Relaxed structures: Pnma CaTiO3(100) on P21/c Sr2B2O5(001)

1 cell of CaTiO3(100) on 1 of Sr2B2O5(001), with [001] along [010]; the film is strained by +1.4% and −0.5% in the plane and −0.2% along its normal. The learned potential PET-MAD placed the film on the substrate, for up to three pairs of terminations. DFT then relaxed up to 6 Å on each side of the interface, with the rest of the substrate held and the rest of the film rigid, and the same atoms of each slab alone.

The interface (16 B, 14 Ca, 82 O, 16 Sr and 14 Ti atoms), relaxed in r2SCAN+rVV10:
142
Lattice="5.3353 0 0 0 7.7226 0 0 0 56" pbc="T T F"
O 4.655 6.994 7.483
Sr 3.099 1.355 7.747
O 1.507 3.147 7.767
O 4.436 3.324 7.941
Sr 2.914 5.225 7.998
B 0.358 3.571 8.331
B 0.14 7.442 8.453
O 1.495 7.328 8.574
O 4.725 0.465 9.46
O 0.604 4.434 9.482
O 3.778 5.241 10.315
B 5.131 5.141 10.434
B 4.945 1.266 10.604
Sr 2.409 7.31 11.028
O 0.817 1.459 11.174
O 3.793 1.725 11.166
Sr 2.191 3.531 11.368
O 0.537 5.647 11.461
O 3.176 7.284 13.385
Sr 4.854 1.72 13.476
O 3.486 3.795 13.631
O 1.132 3.505 13.709
Sr 5.094 5.646 13.812
B 2.296 3.959 14.248
B 2.42 0.102 14.38
O 1.073 0.01 14.518
O 3.22 0.867 15.303
O 2.116 4.722 15.434
O 4.263 5.579 16.219
B 2.916 5.487 16.357
B 3.039 1.631 16.489
Sr 0.241 7.666 16.925
O 4.203 2.085 17.029
O 1.849 1.794 17.106
Sr 0.482 3.87 17.261
O 2.16 6.029 17.352
O 4.827 7.639 19.286
Sr 3.149 2.075 19.378
O 4.517 4.151 19.533
O 1.536 3.86 19.61
Sr 2.909 6.001 19.713
B 0.372 4.314 20.15
B 0.248 0.458 20.282
O 1.595 0.366 20.42
O 4.783 1.223 21.204
O 0.552 5.078 21.336
O 3.74 5.935 22.12
B 5.088 5.843 22.258
B 4.964 1.986 22.39
Sr 2.426 0.299 22.827
O 3.8 2.441 22.93
O 0.819 2.15 23.007
Sr 2.186 4.225 23.162
O 0.508 6.384 23.254
O 3.241 0.359 25.113
Sr 4.843 2.395 25.334
O 3.5 4.531 25.286
Sr 5.056 6.36 25.582
O 1.21 4.131 25.78
B 2.446 4.595 26.127
B 2.5 0.481 26.238
O 1.147 0.605 26.343
O 2.509 5.222 27.413
O 3.225 0.381 27.462
O 3.984 2.599 27.868
O 4.853 5.64 27.876
B 3.601 5.527 28.331
B 3.521 1.449 28.385
Sr 0.868 3.566 28.498
Sr 1.265 7.228 28.801
O 3.15 5.779 29.596
O 3.207 1.118 29.672
O 0.543 1.657 30.121
O 0.455 5.094 30.337
Ca 4.489 7.24 31.14
O 2.43 3.413 31.157
Ti 1.94 1.545 31.279
Ti 1.929 5.265 31.354
O 1.685 7.262 31.402
Ca 4.675 3.362 31.589
O 3.629 1.208 32.438
O 3.653 5.591 32.448
O 0.94 1.807 32.872
O 0.996 5.027 32.965
Ca 2.065 7.255 33.787
Ti 4.679 1.425 34.019
O 4.315 3.408 33.956
Ti 4.666 5.301 34.037
O 5.1 7.274 34.115
Ca 1.975 3.374 34.293
O 3.148 1.163 35.153
O 3.151 5.646 35.162
O 0.489 1.768 35.608
O 0.478 5.04 35.633
Ca 4.655 7.259 36.521
Ti 2.033 1.465 36.745
O 2.418 3.397 36.65
Ti 2.034 5.329 36.746
O 1.647 7.258 36.841
Ca 4.746 3.397 36.969
O 3.595 1.173 37.877
O 3.597 5.621 37.875
O 0.928 1.758 38.333
O 0.929 5.036 38.334
Ca 2.078 7.258 39.24
O 4.314 3.397 39.367
Ti 4.701 1.467 39.463
Ti 4.701 5.327 39.464
O 5.086 7.258 39.559
Ca 1.987 3.397 39.688
O 3.138 1.174 40.594
O 3.137 5.62 40.593
O 0.469 1.758 41.05
O 0.47 5.036 41.053
Ca 4.655 7.259 41.957
O 2.418 3.397 42.086
Ti 2.033 1.465 42.18
Ti 2.034 5.329 42.181
O 1.647 7.258 42.276
Ca 4.746 3.397 42.405
O 3.595 1.173 43.312
O 3.597 5.621 43.31
O 0.929 1.769 43.775
O 0.93 5.024 43.775
Ca 2.121 7.261 44.603
O 4.331 3.395 44.838
Ti 4.775 1.475 44.934
Ti 4.779 5.335 44.934
O 5.078 7.258 44.996
Ca 2.013 3.399 45.117
O 3.05 1.203 45.942
O 3.05 5.591 45.94
O 0.37 1.686 46.538
O 0.37 5.109 46.537
Ca 4.766 7.264 47.472
Ti 2.237 1.392 47.557
O 2.14 3.399 47.584
Ti 2.238 5.407 47.555
Ca 4.628 3.4 47.76
O 1.672 7.26 47.823
O 3.697 1.373 48.529
O 3.699 5.426 48.525

The strained slab of Pnma CaTiO3(100) alone (14 Ca, 42 O and 14 Ti atoms), relaxed in r2SCAN+rVV10:
70
Lattice="5.3353 0 0 0 7.7226 0 0 0 32" pbc="T T F"
O 0.406 1.565 6.934
O 0.406 5.228 6.935
O 2.442 3.396 7.634
Ca 4.814 7.257 7.72
Ti 1.865 1.547 7.904
Ti 1.865 5.245 7.904
O 1.953 7.258 7.889
Ca 4.679 3.395 8.006
O 3.727 1.254 8.921
O 3.727 5.54 8.922
O 1.045 1.744 9.517
O 1.046 5.048 9.517
Ca 2.093 7.255 10.333
Ti 4.657 1.46 10.535
O 4.357 3.397 10.485
Ti 4.655 5.322 10.536
O 5.108 7.259 10.603
Ca 1.986 3.395 10.863
O 3.165 1.156 11.676
O 3.166 5.635 11.677
O 0.502 1.754 12.159
O 0.502 5.039 12.159
Ca 4.665 7.257 13.053
O 2.428 3.395 13.182
Ti 2.043 1.464 13.277
Ti 2.043 5.327 13.277
O 1.657 7.257 13.372
Ca 4.756 3.396 13.501
O 3.605 1.171 14.408
O 3.607 5.619 14.406
O 0.938 1.757 14.864
O 0.939 5.035 14.866
Ca 2.088 7.257 15.771
O 4.324 3.396 15.899
Ti 4.71 1.466 15.994
Ti 4.711 5.325 15.995
O 5.096 7.257 16.09
Ca 1.997 3.395 16.219
O 3.148 1.172 17.125
O 3.147 5.618 17.124
O 0.479 1.756 17.582
O 0.48 5.034 17.584
Ca 4.665 7.257 18.488
O 2.428 3.395 18.617
Ti 2.043 1.464 18.712
Ti 2.043 5.327 18.713
O 1.657 7.257 18.808
Ca 4.756 3.396 18.936
O 3.605 1.171 19.843
O 3.607 5.619 19.842
O 0.939 1.768 20.306
O 0.939 5.023 20.306
Ca 2.131 7.259 21.134
O 4.341 3.393 21.369
Ti 4.785 1.474 21.465
Ti 4.789 5.333 21.465
O 5.088 7.256 21.528
Ca 2.023 3.398 21.648
O 3.06 1.202 22.473
O 3.06 5.589 22.471
O 0.38 1.685 23.069
O 0.38 5.108 23.068
Ca 4.776 7.262 24.003
Ti 2.247 1.39 24.088
O 2.15 3.398 24.115
Ti 2.248 5.406 24.086
Ca 4.638 3.398 24.291
O 1.682 7.258 24.355
O 3.707 1.371 25.061
O 3.709 5.424 25.056
